Relaxed structures: Fd-3m Ge(110) on Fd-3m ZnGa2O4(110)

2 cells of Ge(110) on 1 of ZnGa2O4(110), with [001] along [1-10]; the film is strained by +4.0% and +4.0% in the plane and −1.8% along its normal. The learned potential PET-MAD placed the film on the substrate, for up to three pairs of terminations. DFT then relaxed up to 6 Å on each side of the interface, with the rest of the substrate held and the rest of the film rigid, and the same atoms of each slab alone.

The interface (Ga28Ge44H4O56Zn14), relaxed in r2SCAN+rVV10:
146
Lattice="5.8848 0 0 0 8.3223 0 0 0 56" pbc="T T F"
O 2.953 4.869 6.624
O 2.944 1.288 7.005
Ga 2.947 3.179 7.048
Zn 2.944 6.181 8.018
O 1.428 7.407 8.329
O 4.459 7.407 8.329
Ga 1.605 0.915 8.407
Ga 4.281 0.913 8.409
O 1.551 2.928 8.374
O 4.336 2.924 8.379
Zn 0 3.943 8.632
O 0.002 0.962 9.513
Ga 0.002 7.223 9.586
O 2.943 1.165 9.778
Ga 2.942 3.124 9.86
O 2.942 5.07 9.89
O 0.001 5.299 9.902
Zn 0 2.032 11.224
Ga 1.485 5.237 11.242
Ga 4.399 5.237 11.241
O 1.31 7.183 11.226
O 4.574 7.184 11.227
O 1.576 3.222 11.26
O 4.307 3.221 11.261
Zn 2.942 8.228 11.3
O 2.942 5.106 12.571
O 0 5.296 12.571
Ga 2.942 3.121 12.705
Ga 0 7.282 12.705
O 0 0.945 12.839
O 2.942 1.135 12.839
Ga 1.471 1.04 14.176
Ga 4.414 1.04 14.176
O 1.605 3.026 14.176
O 4.279 3.026 14.176
Zn 0 4.161 14.176
Zn 2.942 6.242 14.176
O 1.337 7.377 14.176
O 4.548 7.377 14.176
O 0 0.945 15.513
O 2.942 1.135 15.513
Ga 2.942 3.121 15.648
Ga 0 7.282 15.648
O 2.942 5.106 15.782
O 0 5.296 15.782
Zn 2.942 0 17.119
Zn 0 2.081 17.119
O 1.605 3.216 17.119
O 4.279 3.216 17.119
Ga 1.471 5.202 17.119
Ga 4.414 5.202 17.119
O 1.337 7.187 17.119
O 4.548 7.187 17.119
O 2.942 5.106 18.456
O 0 5.296 18.456
Ga 2.942 3.121 18.59
Ga 0 7.282 18.59
O 0 0.945 18.724
O 2.942 1.135 18.724
Ga 1.471 1.04 20.061
Ga 4.414 1.04 20.061
O 1.605 3.026 20.061
O 4.279 3.026 20.061
Zn 0 4.161 20.061
Zn 2.942 6.242 20.061
O 1.337 7.377 20.061
O 4.548 7.377 20.061
O 0 0.945 21.398
O 2.942 1.135 21.398
Ga 2.942 3.121 21.532
Ga 0 7.282 21.532
O 2.942 5.106 21.667
O 0 5.296 21.667
O 4.308 3.222 22.944
Zn 0 2.034 23.045
O 1.594 3.205 22.976
Ga 1.488 5.197 22.984
Ga 4.424 5.214 23.028
O 1.364 7.178 22.963
Zn 2.979 8.279 22.963
O 4.601 7.179 23.073
O 2.95 5.104 24.346
Ga 2.982 3.043 24.365
O 0.032 5.327 24.363
O 2.956 1.075 24.533
Ga 0.158 7.276 24.502
O 5.82 0.878 24.698
O 4.391 3.063 25.726
Ga 4.32 0.972 25.846
O 1.691 2.906 25.792
Zn 0.18 4.093 25.859
O 1.374 7.452 25.899
Zn 2.798 6.205 26.017
Ga 1.488 0.986 26.159
O 4.41 7.338 26.46
O 3.104 1.272 27.24
Ga 3.055 3.243 27.183
O 1.667 4.951 27.221
Ge 4.967 7.446 28.29
Ge 0.252 1.326 28.389
Ge 0.535 5.388 28.621
Ge 4.846 3.452 28.789
Ge 1.871 1.224 30.317
Ge 3.358 7.469 30.293
Ge 3.31 3.318 30.649
Ge 1.956 5.423 30.596
Ge 0.45 1.201 32.383
Ge 4.82 7.501 32.365
Ge 4.884 3.277 32.512
Ge 0.36 5.42 32.468
Ge 1.905 1.232 34.408
Ge 3.338 3.313 34.409
Ge 1.905 5.393 34.408
Ge 3.338 7.474 34.409
Ge 0.396 1.232 36.372
Ge 4.848 3.312 36.372
Ge 0.396 5.394 36.372
Ge 4.848 7.474 36.372
Ge 1.905 1.232 38.336
Ge 3.338 3.313 38.336
Ge 1.905 5.393 38.336
Ge 3.338 7.474 38.336
Ge 0.396 1.232 40.3
Ge 4.848 3.312 40.299
Ge 0.396 5.394 40.3
Ge 4.848 7.474 40.299
Ge 1.905 1.232 42.263
Ge 3.338 3.313 42.263
Ge 1.905 5.393 42.263
Ge 3.338 7.474 42.263
Ge 0.401 1.236 44.23
Ge 4.847 3.317 44.229
Ge 0.401 5.397 44.23
Ge 4.847 7.478 44.229
Ge 1.914 1.237 46.194
Ge 3.335 3.318 46.195
Ge 1.914 5.399 46.194
Ge 3.335 7.479 46.195
Ge 0.36 1.243 48.094
Ge 4.891 3.323 48.092
Ge 0.36 5.404 48.094
Ge 4.891 7.484 48.092
H 1.179 1.239 49.401
H 4.076 3.322 49.402
H 1.179 5.4 49.401
H 4.076 7.483 49.402

The strained slab of Fd-3m Ge(110) alone (Ge44H4), relaxed in r2SCAN+rVV10:
48
Lattice="5.8848 0 0 0 8.3223 0 0 0 34.56" pbc="T T F"
Ge 4.861 3.246 6.773
Ge 4.86 7.407 6.772
Ge 0.149 1.166 7.507
Ge 0.15 5.327 7.505
Ge 2.116 1.164 8.897
Ge 3.509 3.245 8.885
Ge 2.116 5.326 8.896
Ge 3.509 7.406 8.885
Ge 0.513 1.163 10.86
Ge 4.964 3.244 10.874
Ge 0.513 5.324 10.859
Ge 4.964 7.405 10.874
Ge 2.029 1.16 12.843
Ge 3.462 3.241 12.844
Ge 2.029 5.321 12.843
Ge 3.462 7.402 12.844
Ge 0.52 1.16 14.807
Ge 4.971 3.24 14.807
Ge 0.52 5.322 14.807
Ge 4.971 7.402 14.807
Ge 2.029 1.16 16.77
Ge 3.462 3.241 16.771
Ge 2.029 5.321 16.77
Ge 3.462 7.402 16.771
Ge 0.52 1.16 18.734
Ge 4.971 3.24 18.734
Ge 0.52 5.322 18.734
Ge 4.971 7.402 18.734
Ge 2.029 1.16 20.698
Ge 3.462 3.241 20.698
Ge 2.029 5.321 20.698
Ge 3.462 7.402 20.698
Ge 0.524 1.164 22.664
Ge 4.971 3.245 22.663
Ge 0.524 5.325 22.664
Ge 4.971 7.406 22.663
Ge 2.038 1.165 24.629
Ge 3.458 3.246 24.63
Ge 2.038 5.327 24.629
Ge 3.458 7.407 24.63
Ge 0.484 1.171 26.529
Ge 5.015 3.251 26.526
Ge 0.484 5.332 26.529
Ge 5.015 7.412 26.526
H 1.303 1.167 27.835
H 4.2 3.25 27.837
H 1.303 5.328 27.835
H 4.2 7.411 27.837
